Relaxed structures: amorphous Ge28S50Te22

A learned potential made each cell by melting and quenching, and DFT then relaxed it at 0 K.

A cell of the glass, with its volume free (Ge28S50Te22), relaxed in r2SCAN+rVV10:
100
Lattice="14.5562 0 0 0 14.5562 0 0 0 14.5562" pbc="T T T"
Te 6.475 2.142 0.147
Ge 1.507 9.38 0.184
Ge 0.944 12.95 0.301
Ge 10.241 9.631 0.385
S 5.842 10.877 0.58
S 13.636 14.101 0.773
S 2.878 13.791 1.009
S 9.614 14.161 0.953
S 0.422 10.979 1.244
S 10.945 7.749 1.359
S 3.044 8.348 1.474
Te 3.503 3.756 1.884
S 9.447 10.886 2.019
S 7.121 7.729 2.063
Ge 11.778 4.379 2.226
Te 1.144 2.469 2.422
S 6.161 13.71 2.352
Ge 5.62 11.558 2.708
Ge 8.286 14.294 2.725
Te 12.045 1.866 2.798
S 13.424 5.661 2.942
Ge 8.285 9.338 3.125
Ge 2.687 13.432 3.235
S 7.791 1.832 3.304
S 9.829 4.776 3.296
Te 3.136 5.761 3.74
S 3.63 11.447 3.693
S 0.519 13.305 3.698
Ge 9.822 2.619 3.871
S 6.806 10.522 4.283
S 9.553 13.413 4.326
S 3.74 0.382 4.488
S 9.79 8.437 4.49
Ge 2.175 1.988 4.745
Te 13.622 4.535 5.102
S 13.756 10.307 5.63
Te 3.557 3.98 5.771
Ge 0.242 13.877 5.846
Ge 8.977 0.176 6.045
Te 6.192 7.103 5.988
S 12.619 13.771 6.048
S 9.87 2.231 6.081
S 0.694 1.449 6.326
Ge 8.617 7.853 6.307
Te 2.686 8.388 6.358
Ge 11.87 11.544 6.388
S 6.783 0.152 6.476
Te 14.208 6.874 6.483
S 9.979 6.226 7.022
S 1.557 12.678 7.211
Te 5.177 9.241 7.413
Ge 0.221 10.917 7.462
S 8.609 9.718 7.585
S 9.642 13.603 7.874
Te 0.821 4.889 8.059
S 7.359 4.158 8.377
Ge 7.514 14.034 8.476
Te 1.385 8.965 8.704
S 12.998 11.815 8.698
S 11.775 8.26 8.773
Ge 9.027 5.49 8.936
Te 3.906 2.691 9.119
Te 11.095 1.9 9.203
Ge 9.673 8.852 9.322
Te 5.201 5.062 9.424
S 6.426 12.416 9.551
Ge 12.261 10.088 9.945
S 7.407 1.071 10.037
Te 11.142 4.469 10.155
S 8.418 7.241 10.239
Te 0.018 5.598 10.569
S 10.202 10.586 10.657
Te 2.604 6.46 11.161
Ge 6.459 13.98 11.189
S 13.963 9.854 11.372
Ge 4.265 2.103 11.645
Ge 11.241 1.102 11.67
S 4.435 14.435 11.983
S 11.587 13.482 12.151
S 11.565 7.316 12.315
S 13.258 1.818 12.42
Te 6.255 3.589 12.383
S 0.825 13.179 12.633
S 7.822 13.218 12.776
S 9.639 2.063 12.893
Te 2.078 2.627 12.958
Ge 12.963 8.865 13.109
S 2.9 10.083 13.147
Ge 13.463 14.275 13.105
S 5.576 7.672 13.377
S 8.645 9.352 13.43
Te 2.76 5.17 13.654
Ge 8.357 0.535 13.89
S 8.568 5.777 13.881
S 11.962 10.651 14.022
Ge 10.7 6.389 14.175
S -0.001 7.795 14.251
Ge 7.554 7.701 14.423
S 11.833 4.536 14.539
Ge 4.464 9.237 14.541

A cell of the glass, with its volume free (Ge28S50Te22), relaxed in r2SCAN+rVV10:
100
Lattice="14.5077 0 0 0 14.5077 0 0 0 14.5077" pbc="T T T"
Te 2.88 7.239 0.001
Ge 14.332 0.333 0.108
Ge 2.472 2.439 0.113
Te 3.988 10.914 0.069
S 3.604 0.553 0.363
S 8.862 3.249 0.529
S 7.183 0.04 0.715
S 10.142 12.735 1.132
Te 13.234 10.455 1.328
S 6.931 11.088 1.283
Te 7.177 7.251 1.397
Te 13.253 7.745 1.364
Ge 10.645 10.584 1.389
Ge 7.997 1.742 1.906
Ge 8.082 12.904 1.912
S 2.432 3.355 2.127
S 0.297 0.226 2.288
S 13.217 3.67 2.277
Te 3.331 8.599 2.474
Ge 0.491 2.402 2.773
S 9.907 1.301 2.967
S 6.227 2.166 3.217
S 9.73 9.752 3.26
S 10.768 6.278 3.476
Te 5.465 7.195 3.517
Ge 12.673 7.364 3.874
S 12.08 12.565 3.879
S 7.739 13.059 4.11
S 8.165 4.808 4.435
S 3.61 11.902 4.408
Ge 13.298 4.015 4.496
Ge 11.249 10.627 4.64
Ge 9.192 0.16 4.741
Te 3.361 14.242 4.897
S 0.433 2.574 4.996
S 14.061 6.038 5.026
Ge 7.1 2.967 5.107
Ge 10.204 5.098 5.277
S 12.744 9.103 5.265
S 11.462 3.276 5.557
S 0.218 12.202 5.557
Ge 11.089 13.403 5.704
Te 2.109 8.599 5.751
Ge 2.149 11.16 5.949
S 8.328 1.514 6.291
S 5.397 3.561 6.408
Te 8.088 8.884 6.555
S 10.432 11.432 6.563
Te 6.216 10.823 6.735
S 12.423 0.144 6.988
S 10.312 6.319 7.137
Ge 14.225 13.356 7.406
Ge 3.148 13.912 7.508
S 2.254 5.846 7.94
Te 6.154 7.273 7.869
S 2.915 11.718 7.958
S 1.198 0.402 8.083
S 13.404 4.454 8.144
Te 6.754 4.648 8.126
Ge 1.753 8.011 8.27
Ge 11.283 4.934 8.616
Te 5.483 14.501 8.571
S 13.741 11.805 8.949
S 14.14 8.109 9.012
S 10.083 3.128 9.075
Te 6.396 12.015 9.316
S 10.126 12.959 9.509
S 3.467 3.231 9.561
Ge 13.771 6.026 9.69
Te 3.466 9.098 9.92
Ge 2.542 5.207 10.044
Te 8.441 9.327 10.316
Ge 12.233 12.778 10.274
S 11.641 6.244 10.407
S 13.166 0.234 10.778
Ge 9.671 11.496 11.149
S 0.638 5.212 11.242
S 2.497 0.659 11.335
Ge 10.09 3.254 11.318
Te 4.136 6.798 11.347
Ge 3.968 2.309 11.536
S 9.652 1.13 11.905
Te 6.413 1.612 11.946
S 11.796 11.313 11.905
S 8.668 4.825 12.007
S 12.145 3.355 12.195
Ge 11.854 1.142 12.335
Te 6.479 9.222 12.341
S 4.186 12.291 12.554
S 8.373 12.525 12.651
S 3.37 3.825 13.103
Ge 2.801 13.904 13.13
Ge 7.33 3.655 13.429
S 0.762 13.072 13.608
S 0.405 2.309 13.803
Te 1.681 9.582 13.779
Ge 7.972 10.668 13.841
S 9.789 9.4 14.198
S 12.133 0.272 14.367
Te 5.667 5.45 14.427

A cell of the glass, with its volume free (Ge28S50Te22), relaxed in r2SCAN+rVV10:
100
Lattice="14.264 0 0 0 14.264 0 0 0 14.264" pbc="T T T"
S 1.12 0.261 0.449
Te 5.013 9.5 0.515
Te 7.957 5.009 1
Te 4.519 2.796 1.253
Te 8.845 12.762 1.301
Ge 1.363 10.48 1.386
Te 8.621 2.403 1.554
S 12.207 0.603 1.791
Te 10.353 6.151 1.777
Te 1.871 7.912 1.773
Ge 9.744 10.32 1.754
S 13.618 11.422 1.868
Ge 14.001 13.607 1.934
Te 2.065 3.794 2.252
S 2.898 11.777 2.384
S 7.995 9.187 2.615
Te 10.51 13.851 3.222
Te 4.554 1.097 3.525
S 11.07 10.23 3.564
Te 6.198 12.392 3.563
Te 13.721 5.875 3.918
S 0.965 14.232 3.885
Ge 8.951 2.894 4.101
S 11.206 2.868 4.279
Te 2.086 7.432 4.432
Te 4.822 8.741 4.409
Ge 2.156 12.228 4.423
Ge 9.088 9.738 4.484
Te 2.96 3.09 4.798
Te 5.875 4.621 4.83
S 8.377 4.919 4.751
S 0.703 10.746 5.264
S 8.003 1.363 5.445
Te 8.151 12.027 5.451
S 9.242 7.823 5.586
Te 4.332 12.83 5.671
Ge 14.108 0.376 5.903
S 12.454 13.187 6.206
S 13.926 2.504 6.338
Ge 11.691 2.903 6.433
Ge 13.167 6.047 6.385
Ge 6.64 2.799 6.486
Ge 4.731 8.887 6.913
Ge 14.219 12.002 6.967
S 12.739 8.142 7.08
S 0.931 5.562 7.263
Ge 10.533 8.342 7.305
S 1.361 13.736 7.283
S 4.991 1.602 7.424
S 11.512 4.891 7.375
S 10.366 10.554 7.623
S 10.697 1.374 7.691
S 6.734 9.414 7.829
S 3.078 10.207 7.766
S 4.087 7.034 8.039
S 7.727 3.907 8.118
S 9.527 7.071 8.841
Ge 9.09 2.363 8.911
S 13.96 11.01 8.915
Ge 5.839 0.841 9.349
Ge 3.145 8.608 9.31
Ge 11.755 10.898 9.337
S 8.026 0.462 9.448
Ge 0.974 5.896 9.466
S 5.042 13.067 9.871
S 2.731 4.626 9.996
Ge 6.487 8.816 9.957
S 10.695 12.709 10.044
S 1.129 8.039 10.103
S 13.311 5.142 10.334
S 6.478 6.637 10.53
S 13.032 1.406 10.625
S 9.896 3.645 10.56
Ge 9.826 8.229 10.709
S 11.885 9.137 10.707
S 4.576 9.608 10.821
S 4.91 1.966 11.025
S 8.242 9.806 10.983
S 1.925 0.045 11.327
Ge 11.984 13.878 11.453
Ge 4.161 14.2 11.618
Ge 11.375 2.457 11.716
Ge 2.951 5.095 12.168
S 9.834 6.558 12.185
S 13.239 12.361 12.448
Ge 13.626 5.083 12.546
Ge 5.387 6.749 12.489
S 3.204 7.268 12.614
S 10.432 0.672 12.666
S 5.028 4.545 12.821
Ge 1.016 13.123 12.97
Te 2.112 10.805 13.166
S 1.279 4.089 13.27
S 12.047 3.759 13.404
Te 6.47 11.477 13.367
S 13.38 7.083 13.492
Te 10.923 9.875 13.817
Ge 11.129 7.29 13.854
Te 5.095 13.765 14.027
S 6.557 7.801 14.094

A cell of the glass, with its volume free (Ge28S50Te22), relaxed in r2SCAN+rVV10:
100
Lattice="14.4107 0 0 0 14.4107 0 0 0 14.4107" pbc="T T T"
S 12.706 13.492 0.002
Ge 7.132 4.893 0.185
S 8.543 12.513 0.151
Te 13.2 5.733 0.301
S 1.545 0.455 0.513
Ge 2.222 12.727 0.805
S 5.988 10.192 0.912
S 8.365 1.518 1.096
S 0.486 11.317 1.063
Te 10.803 4.868 1.267
Ge 13.967 0.161 1.518
Ge 6.367 8.127 1.656
Ge 5.13 14.258 1.934
S 12.848 2.057 1.979
Te 11.91 8.224 2.09
S 7.284 4.698 2.421
S 8.459 7.871 2.378
S 4.896 1.994 2.527
S 1.125 7.02 2.473
Ge 7.071 2.509 2.62
S 3.556 12.83 2.596
S 6.857 13.284 2.99
S 4.749 7.676 3.124
S 9.706 11.066 3.22
S 10.681 14.303 3.298
S 14.364 13.512 3.443
S 13.12 9.666 3.617
Ge 13.612 2.903 3.925
S 1.326 3.652 4.03
Ge 0.651 8.597 3.997
S 12.638 4.916 4.114
Ge 0.357 5.672 4.076
Ge 8.7 9.299 4.107
S 2.139 10.237 4.171
S 8.085 2.07 4.545
Ge 12.529 14.164 4.532
Ge 9.994 12.708 4.706
Ge 7.075 0.092 4.823
Ge 5.73 8.053 5.088
S 6.834 9.981 5.09
S 6.991 6.23 5.476
S 10.127 8.343 5.53
S 5.038 0.583 5.583
S 13.01 1.636 5.653
S 0.497 7.161 5.745
S 11.888 12.542 5.927
S 8.353 13.229 6.148
Ge 2.971 10.063 6.248
S 4.086 12.016 6.195
Ge 8.77 6.933 6.621
S 4.078 8.129 6.582
S 9.898 5.044 6.952
Ge 5.424 1.22 7.667
Te 0.944 9.997 7.838
S 7.031 2.751 7.9
Te 13.896 4.754 8.049
Ge 4.788 12.277 8.312
Te 3.156 2.137 8.437
S 8.176 8.119 8.409
Ge 11.387 5.368 8.631
S 5.098 5.826 8.659
S 5.965 10.431 8.655
S 6.278 13.876 8.739
Te 13.34 14.314 8.878
S 11.4 7.446 9.438
Te 10.64 14.313 9.364
Ge 6.045 3.962 9.508
Ge 6.835 6.836 9.613
S 3.181 12.837 9.743
Ge 2.029 10.949 9.98
Te 10.957 3.376 10.227
S 7.772 5.002 10.513
Te 13.803 3.867 10.735
Ge 5.493 10.005 10.773
Te 10.119 12.04 10.823
Te 4.362 2.55 10.874
Te 1.96 5.744 10.896
S 3.335 9.402 10.985
Te 0.096 1.011 11.08
Ge 0.389 8.033 11.204
S 6.456 8.099 11.416
Te 14.347 11.612 11.391
Te 12.326 6.876 11.657
S 7.976 0.794 11.974
S 6.329 11.623 12.046
Ge 9.377 13.577 12.787
Te 9.415 8.963 13.013
Te 9.374 4.795 13.307
Te 11.24 0.814 13.523
Te 2.376 5.012 13.521
S 1.014 8.361 13.474
Ge 1.155 10.554 13.452
S 3.139 11.662 13.503
S 5.797 3.333 13.615
Ge 7.523 10.681 13.728
Ge 6.913 1.388 13.837
Te 0.26 3.376 13.902
S 5.317 14.229 14.128
S 5.909 6.762 14.345
Te 11.521 10.043 14.35

A cell of the glass, with its volume free (Ge28S50Te22), relaxed in r2SCAN+rVV10:
100
Lattice="14.4109 0 0 0 14.4109 0 0 0 14.4109" pbc="T T T"
Te 7.327 5.07 0.052
S 0.669 13.962 0.085
S 0.393 4.459 0.223
S 10.393 7.63 0.409
Ge 10.139 1.65 0.482
S 5.842 9.933 0.909
Ge 13.057 14.127 1.075
S 10.752 3.674 1.218
S 3.094 6.298 1.624
S 12.169 12.152 1.568
Te 3.736 12.938 2.039
S 9.573 0.319 2.137
Te 8.772 4.664 2.261
Te 2.451 2.402 2.492
Ge 5.74 11.419 2.596
S 13.291 0.885 2.928
Te 6.445 1.269 3.143
S 7.908 11.841 3.073
Ge 2.141 4.921 3.173
S 14.319 4.934 3.338
Ge 11.143 0.816 3.697
Ge 12.183 12.049 3.807
S 8.1 8.222 3.851
S 0.435 8.357 4.001
S 11.494 9.957 4.056
Te 5.802 4.872 4.351
S 5.25 10.404 4.513
Te 4.08 1.752 4.573
Te 11.15 3.258 4.642
Ge 7.509 10.242 4.583
Ge 13.829 6.522 4.807
S 11.649 6.558 4.849
S 14.19 11.843 4.793
S 10.841 13.417 4.96
Ge 13.492 9.726 5.102
Te 3.291 5.616 5.379
Ge 7.043 6.912 5.359
Te 7.74 1.17 5.508
S 6.39 13.56 5.971
S 8.708 5.816 6.419
S 8.677 10.562 6.444
S 5.607 8.201 6.516
Te 2.388 13.659 6.493
Ge 11.036 8.03 6.681
Te 0.764 3.25 6.861
S 10.947 2.927 6.996
S 13.257 8.906 7.139
Te 0.352 5.968 7.2
Ge 7.58 12.27 7.343
S 12.867 0.104 7.589
Ge 12.965 2.342 7.867
Te 4.36 0.35 8.081
S 5.681 5.111 8.166
Te 1.39 11.848 8.308
S 9.004 13.689 8.292
Ge 5.835 7.3 8.512
Ge 9.086 6.222 8.603
S 11.218 6.616 8.637
S 5.969 11.353 8.637
S 12.081 11.563 9.144
Ge 13.697 13.15 9.154
S 7.777 7.872 9.419
S 4.04 8.096 9.624
S 2.756 4.692 9.847
Ge 10.196 12.529 9.816
S 8.782 4.448 9.987
Te 2.497 0.785 10.115
Ge 6.588 4.508 10.097
Te 12.174 2.769 10.304
S 5.871 2.45 10.441
S 9.084 10.753 10.534
Ge 7.009 11.549 10.561
Ge 3.696 2.907 10.836
S 0.855 9.718 10.946
Ge 3.758 6.342 10.982
S 13.903 14.219 11.139
Te 13.766 4.848 11.167
S 6.759 13.703 11.197
S 11.888 8.401 11.459
S 10.488 13.972 11.484
S 5.765 5.773 11.789
S 5.93 10.201 11.951
Te 2.331 11.228 12.262
Ge 13.609 9.458 12.395
Ge 8.525 13.911 12.569
S 2.442 7.01 12.652
Ge 0.225 12.708 12.653
S 12 5.026 12.828
S 12.824 11.461 12.945
Ge 0.518 2.823 12.982
Ge 12.018 7.213 13.345
S 8.398 1.587 13.447
Te 3.413 2.996 13.431
Te 8.466 7.474 13.431
Ge 6.276 11.439 13.777
Te 4.5 13.392 13.827
S 12.033 0.963 13.915
S 8.386 12.212 14.039
Ge 2.371 5.341 14.182
S 13.929 8.085 14.152

A cell of the glass, with its volume free (Ge28S50Te22), relaxed in r2SCAN+rVV10:
100
Lattice="14.483 0 0 0 14.483 0 0 0 14.483" pbc="T T T"
S 3.093 6.856 0.052
S 4.552 10.292 0.093
Ge 8.584 10.82 0.118
Ge 4.985 8.085 0.211
Te 10.971 14.14 0.183
Te 2.489 0.063 0.445
S 14.169 10.416 0.398
S 7.743 4.833 0.682
Te 1.102 3.81 0.783
S 7.829 9.071 1.325
S 7.785 12.415 1.5
S 13.701 6.932 1.599
Ge 1.602 9.853 1.634
Ge 3.735 6.112 2.068
Ge 1.391 1.697 2.171
S 4.381 3.986 2.164
Ge 6.605 3.864 2.335
S 5.492 7.428 2.314
Te 6.713 1.267 2.373
Ge 13.208 10.418 2.401
Te 2.255 12.657 2.427
Te 10.981 9.11 2.53
S 10.489 5.298 2.577
Ge 0.472 5.431 2.701
Ge 7.172 10.661 2.742
S 13.848 1.053 2.808
S 12.513 12.44 3.155
S 4.994 10.731 3.289
Ge 14.439 13.483 3.437
S 2.209 6.464 3.651
S 0.404 9.752 3.667
S 2.667 1.871 3.975
S 9.929 1.962 4.004
Ge 9.462 4.143 4.222
Ge 11.864 5.909 4.252
S 7.298 4.626 4.351
S 13.756 4.706 4.436
S 11.792 8.092 4.631
S 7.952 10.494 4.827
Ge 5.821 11.011 5.326
S 0.664 13.417 5.581
Ge 1.66 0.926 5.735
S 10.611 4.981 5.934
S 5.426 13.125 5.939
Ge 9.972 1.214 6.129
S 8.719 13.857 6.057
S 12.114 0.563 6.247
S 12.206 11.442 6.765
S 3.571 1.033 6.915
S 0.422 2.237 7.066
S 4.925 10.034 7.124
S 3.193 4.51 7.229
S 1.985 7.642 7.295
Te 9.081 7.695 7.827
S 12.978 8.213 7.842
Ge 12.095 13.419 7.773
Ge 5.248 12.126 7.914
Ge 2.414 2.582 8.027
Te 9.301 2.887 8.044
S 1.169 10.862 8.168
Ge 8.447 13.674 8.264
Ge 0.55 8.773 8.531
Ge 11.903 10.06 8.514
Ge 2.147 5.859 8.631
S 9.777 9.732 9.023
S 7.211 11.957 8.988
S 3.593 13.147 8.989
S 13.903 13.913 9.034
S 0.046 5.122 9.133
Te 7.348 1.318 9.204
S 10.432 13.449 9.28
Te 6.963 7.024 9.356
Ge 0.017 11.902 9.774
S 2.516 2.358 10.222
Te 4.682 3.578 10.537
S 12.698 10.796 10.476
S 0.846 8.322 10.704
Te 3.509 6.074 10.841
Ge 14.026 6.497 10.836
Te 11.429 6.689 10.875
S 4.53 10.016 10.897
Ge 3.46 11.993 10.874
Te 7.713 4.901 11.098
S 1.332 12.137 11.589
Te 12.234 2.864 11.825
Te 9.675 0.23 12.331
Te 14.431 1.38 12.394
S 4.689 12.999 12.447
S 7.774 10.923 12.515
Ge 5.551 10.934 12.693
S 0.243 5.735 12.821
S 6.391 7.555 13.112
Ge 6.066 5.225 13.366
Te 11.245 7.774 13.391
Te 8.411 2.431 13.585
Te 13.443 13.549 13.744
Te 5.967 1.302 14.24
Ge 12.956 5.972 14.184
Te 11.529 3.707 14.327
S 10.751 10.78 14.421
